Relaxed structures: P42/mnm CrO2(110) on I4/mmm Pt2Si(100)

4 cells of CrO2(110) on 3 of Pt2Si(100), with [1-10] along [001]; the film is strained by +1.4% and −4.4% in the plane and +1.7% along its normal. The learned potential PET-MAD placed the film on the substrate, for up to three pairs of terminations. DFT then relaxed up to 6 Å on each side of the interface, with the rest of the substrate held and the rest of the film rigid, and the same atoms of each slab alone.

The interface (32 Cr, 64 O, 36 Pt and 18 Si atoms), relaxed in r2SCAN+rVV10:
150
Lattice="0 5.9544 0 -11.8137 0 0 0 0 38.4" pbc="T T F"
Si -9.845 2.977 7.344
Si -5.907 2.977 7.344
Si -1.97 2.977 7.344
Pt -7.878 1.571 7.416
Pt -3.94 1.571 7.416
Pt -0.002 1.571 7.416
Pt -7.878 4.379 7.421
Pt -3.94 4.379 7.421
Pt -0.002 4.379 7.421
Si -7.876 0.001 9.238
Si -3.938 0.001 9.238
Si 0 0.001 9.238
Pt -9.845 1.473 9.358
Pt -5.907 1.473 9.358
Pt -1.969 1.473 9.358
Pt -9.846 4.484 9.36
Pt -5.908 4.484 9.36
Pt -1.97 4.484 9.36
Pt -7.876 1.482 11.299
Pt -3.938 1.482 11.299
Pt 0 1.482 11.299
Si -9.844 2.978 11.29
Si -5.906 2.978 11.29
Si -1.968 2.978 11.29
Pt -7.876 4.475 11.299
Pt -3.938 4.475 11.299
Pt 0 4.475 11.299
Pt -1.969 1.472 13.222
Si -7.876 0.023 13.293
Pt -9.818 1.505 13.292
Pt -5.934 1.505 13.291
Pt -1.969 4.444 13.285
Pt -9.839 4.476 13.258
Pt -5.913 4.475 13.258
Si -11.805 5.937 13.256
Si -3.947 5.937 13.255
Pt -3.909 1.498 15.147
Pt -0.029 1.498 15.148
Pt -11.78 4.417 15.219
Pt -3.972 4.416 15.218
Pt -7.876 4.506 15.221
Si -9.787 3.042 15.285
Si -5.965 3.041 15.285
Si -1.969 2.979 15.284
Pt -7.876 1.498 15.352
Si -3.917 0.014 17.099
Si -0.022 0.016 17.101
Pt -9.745 4.842 17.149
Pt -6.006 4.839 17.15
Pt -1.97 1.492 17.179
Pt -10.027 1.735 17.215
Pt -5.725 1.731 17.215
Pt -1.969 4.559 17.158
Si -7.875 0.485 17.62
O -7.881 1.387 19.009
O -10.808 1.631 19.147
O -4.956 1.633 19.149
O -1.974 1.656 19.176
O -9.328 3.412 20.255
O -6.436 3.412 20.256
O -3.451 3.437 20.297
O -0.498 3.437 20.297
O -9.368 5.71 20.333
O -6.395 5.71 20.333
O -3.463 5.728 20.265
O -0.487 5.728 20.266
Cr -9.39 1.582 20.409
Cr -6.373 1.583 20.41
Cr -3.452 1.609 20.363
Cr -0.498 1.609 20.363
Cr -10.829 4.561 20.492
Cr -7.882 4.56 20.523
Cr -4.935 4.561 20.492
Cr -1.975 4.581 20.471
O -10.84 1.604 21.6
O -7.882 1.596 21.584
O -4.923 1.604 21.601
O -1.975 1.589 21.593
O -10.843 4.555 22.277
O -7.882 4.559 22.289
O -4.921 4.555 22.277
O -1.975 4.574 22.269
O -9.36 0.419 23.486
O -6.404 0.419 23.486
O -3.453 0.419 23.494
O -0.496 0.419 23.494
Cr -10.837 1.588 23.513
Cr -7.882 1.589 23.497
Cr -4.927 1.588 23.514
Cr -1.975 1.587 23.5
O -9.359 2.755 23.498
O -6.405 2.755 23.498
O -3.449 2.756 23.5
O -0.501 2.756 23.5
Cr -9.363 4.564 23.544
Cr -6.4 4.564 23.544
Cr -3.447 4.564 23.53
Cr -0.503 4.564 23.53
O -10.835 4.566 24.72
O -7.882 4.566 24.72
O -4.928 4.566 24.72
O -1.975 4.566 24.72
O -10.835 1.588 25.387
O -7.882 1.588 25.387
O -4.928 1.588 25.387
O -1.975 1.588 25.387
Cr -9.358 1.588 26.638
Cr -6.405 1.588 26.638
Cr -3.452 1.588 26.638
Cr -0.498 1.588 26.638
O -9.358 3.39 26.638
O -6.405 3.39 26.638
O -3.452 3.39 26.638
O -0.498 3.39 26.638
Cr -10.835 4.566 26.638
Cr -7.882 4.566 26.638
Cr -4.928 4.566 26.638
Cr -1.975 4.566 26.638
O -9.358 5.741 26.638
O -6.405 5.741 26.638
O -3.452 5.741 26.638
O -0.498 5.741 26.638
O -10.835 1.588 27.888
O -7.882 1.588 27.888
O -4.928 1.588 27.888
O -1.975 1.588 27.888
O -10.835 4.566 28.555
O -7.882 4.566 28.555
O -4.928 4.566 28.555
O -1.975 4.566 28.555
O -9.358 0.413 29.806
O -6.405 0.413 29.806
O -3.452 0.413 29.806
O -0.498 0.413 29.806
Cr -10.835 1.588 29.806
Cr -7.882 1.588 29.806
Cr -4.928 1.588 29.806
Cr -1.975 1.588 29.806
O -9.358 2.764 29.806
O -6.405 2.764 29.806
O -3.452 2.764 29.806
O -0.498 2.764 29.806
Cr -9.358 4.566 29.806
Cr -6.405 4.566 29.806
Cr -3.452 4.566 29.806
Cr -0.498 4.566 29.806
O -10.835 4.566 31.057
O -7.882 4.566 31.057
O -4.928 4.566 31.057
O -1.975 4.566 31.057

The strained slab of P42/mnm CrO2(110) alone (32 Cr and 64 O atoms), relaxed in r2SCAN+rVV10:
96
Lattice="0 5.9544 0 -11.8137 0 0 0 0 25.6" pbc="T T F"
O -7.838 1.589 6.833
O -1.931 1.589 6.833
O -10.996 1.584 6.944
O -5.089 1.584 6.944
Cr -6.527 1.587 7.806
Cr -0.62 1.587 7.806
O -9.377 3.411 7.99
O -6.45 3.413 8.03
O -3.471 3.411 7.99
O -0.543 3.413 8.03
O -9.378 5.718 7.991
O -6.449 5.716 8.029
O -3.471 5.718 7.991
O -0.542 5.716 8.029
Cr -9.447 1.587 8.187
Cr -3.54 1.587 8.187
Cr -10.861 4.564 8.251
Cr -7.918 4.565 8.293
Cr -4.954 4.564 8.251
Cr -2.011 4.565 8.293
O -7.885 1.585 9.301
O -1.978 1.585 9.301
O -10.841 1.59 9.355
O -4.934 1.59 9.355
O -10.836 4.564 10.026
O -7.898 4.562 10.042
O -4.929 4.564 10.026
O -1.991 4.562 10.042
O -9.356 0.419 11.234
O -6.406 0.418 11.234
O -3.449 0.419 11.234
O -0.499 0.418 11.234
Cr -10.833 1.588 11.237
Cr -7.874 1.587 11.222
Cr -4.926 1.588 11.237
Cr -1.967 1.587 11.222
O -9.355 2.756 11.233
O -6.406 2.757 11.233
O -3.449 2.756 11.233
O -0.499 2.757 11.233
Cr -9.367 4.565 11.299
Cr -6.407 4.565 11.292
Cr -3.46 4.565 11.299
Cr -0.5 4.565 11.292
O -10.836 4.565 12.466
O -7.883 4.565 12.466
O -4.93 4.565 12.466
O -1.976 4.565 12.466
O -10.836 1.588 13.134
O -7.883 1.588 13.134
O -4.93 1.588 13.134
O -1.976 1.588 13.134
Cr -9.36 1.588 14.384
Cr -6.406 1.588 14.384
Cr -3.453 1.588 14.384
Cr -0.499 1.588 14.384
O -9.36 3.39 14.384
O -6.406 3.39 14.384
O -3.453 3.39 14.384
O -0.499 3.39 14.384
Cr -10.836 4.565 14.384
Cr -7.883 4.565 14.384
Cr -4.93 4.565 14.384
Cr -1.976 4.565 14.384
O -9.36 5.74 14.384
O -6.406 5.74 14.384
O -3.453 5.74 14.384
O -0.499 5.74 14.384
O -10.836 1.588 15.635
O -7.883 1.588 15.635
O -4.93 1.588 15.635
O -1.976 1.588 15.635
O -10.836 4.565 16.302
O -7.883 4.565 16.302
O -4.93 4.565 16.302
O -1.976 4.565 16.302
O -9.36 0.412 17.553
O -6.406 0.412 17.553
O -3.453 0.412 17.553
O -0.499 0.412 17.553
Cr -10.836 1.588 17.553
Cr -7.883 1.588 17.553
Cr -4.93 1.588 17.553
Cr -1.976 1.588 17.553
O -9.36 2.763 17.553
O -6.406 2.763 17.553
O -3.453 2.763 17.553
O -0.499 2.763 17.553
Cr -9.36 4.565 17.553
Cr -6.406 4.565 17.553
Cr -3.453 4.565 17.553
Cr -0.499 4.565 17.553
O -10.836 4.565 18.804
O -7.883 4.565 18.804
O -4.93 4.565 18.804
O -1.976 4.565 18.804
